Relaxed crystal structures

NaNi4Sb2 (R-3m), relaxed in r2SCAN:
{"group": "R-3m", "cell": {"a": 4.032, "c": 26.048}, "sites": [["Na", "3a", 0, 0, 0], ["Ni", "6c", 0, 0, 0.1492], ["Ni", "6c", 0, 0, 0.4551], ["Sb", "6c", 0, 0, 0.2471]]}

Sc4Sb2O (I4/mmm), relaxed in r2SCAN:
{"group": "I4/mmm", "cell": {"a": 4.204, "c": 15.854}, "sites": [["O", "2a", 0, 0, 0], ["Sc", "4c", 0, 0.5, 0], ["Sc", "4e", 0, 0, 0.1762], ["Sb", "4e", 0, 0, 0.3607]]}

Sc4CSb2 (I4/mmm), no spin, relaxed in r2SCAN:
{"group": "I4/mmm", "cell": {"a": 4.45, "c": 14.801}, "sites": [["C", "2a", 0, 0, 0], ["Sc", "4c", 0, 0.5, 0], ["Sc", "4e", 0, 0, 0.1534], ["Sb", "4e", 0, 0, 0.3553]]}

Zr4CSb2 (I4/mmm), relaxed in r2SCAN:
{"group": "I4/mmm", "cell": {"a": 4.426, "c": 15.044}, "sites": [["C", "2a", 0, 0, 0], ["Zr", "4c", 0, 0.5, 0], ["Zr", "4e", 0, 0, 0.1564], ["Sb", "4e", 0, 0, 0.3537]]}

Zr4Sb2H (I4/mmm), relaxed in r2SCAN:
{"group": "I4/mmm", "cell": {"a": 4.217, "c": 15.484}, "sites": [["H", "2a", 0, 0, 0], ["Zr", "4c", 0, 0.5, 0], ["Zr", "4e", 0, 0, 0.1716], ["Sb", "4e", 0, 0, 0.3596]]}

Hf4Sb2H (I4/mmm), relaxed in r2SCAN:
{"group": "I4/mmm", "cell": {"a": 4.205, "c": 15.017}, "sites": [["H", "2a", 0, 0, 0], ["Hf", "4c", 0, 0.5, 0], ["Hf", "4e", 0, 0, 0.1665], ["Sb", "4e", 0, 0, 0.3577]]}

TaMo4Sb2 (I4/mmm), no spin, relaxed in r2SCAN:
{"group": "I4/mmm", "cell": {"a": 3.233, "c": 25.837}, "sites": [["Ta", "2a", 0, 0, 0], ["Mo", "4e", 0, 0, 0.4374], ["Mo", "4e", 0, 0, 0.1177], ["Sb", "4e", 0, 0, 0.3129]]}

Ta4MoSb2 (I4/mmm), relaxed in r2SCAN:
{"group": "I4/mmm", "cell": {"a": 3.537, "c": 20.715}, "sites": [["Mo", "2a", 0, 0, 0], ["Ta", "4e", 0, 0, 0.4313], ["Sb", "4e", 0, 0, 0.1403], ["Ta", "4e", 0, 0, 0.284]]}

Hf4Sb2H (I4mm), relaxed in r2SCAN:
{"group": "I4mm", "cell": {"a": 4.161, "c": 15.293}, "sites": [["H", "2a", 0, 0, 0.0362], ["Hf", "4b", 0, 0.5, 0.0013], ["Hf", "2a", 0, 0, 0.1723], ["Hf", "2a", 0, 0, 0.8308], ["Sb", "2a", 0, 0, 0.3608], ["Sb", "2a", 0, 0, 0.6433]]}

Hf4Sb2H (P4mm), no spin, relaxed in r2SCAN:
{"group": "P4mm", "cell": {"a": 4.092, "c": 7.905}, "sites": [["H", "1a", 0, 0, 0.078], ["Hf", "2c", 0.5, 0, -0.0145], ["Hf", "1a", 0, 0, 0.3474], ["Hf", "1b", 0.5, 0.5, 0.6266], ["Sb", "1a", 0, 0, 0.7073], ["Sb", "1b", 0.5, 0.5, 0.2636]]}

Zr4Sb2H (I4mm), relaxed in r2SCAN:
{"group": "I4mm", "cell": {"a": 4.19, "c": 15.662}, "sites": [["H", "2a", 0, 0, 0.038], ["Zr", "4b", 0, 0.5, 0.0037], ["Zr", "2a", 0, 0, 0.1765], ["Zr", "2a", 0, 0, 0.8289], ["Sb", "2a", 0, 0, 0.3639], ["Sb", "2a", 0, 0, 0.6439]]}
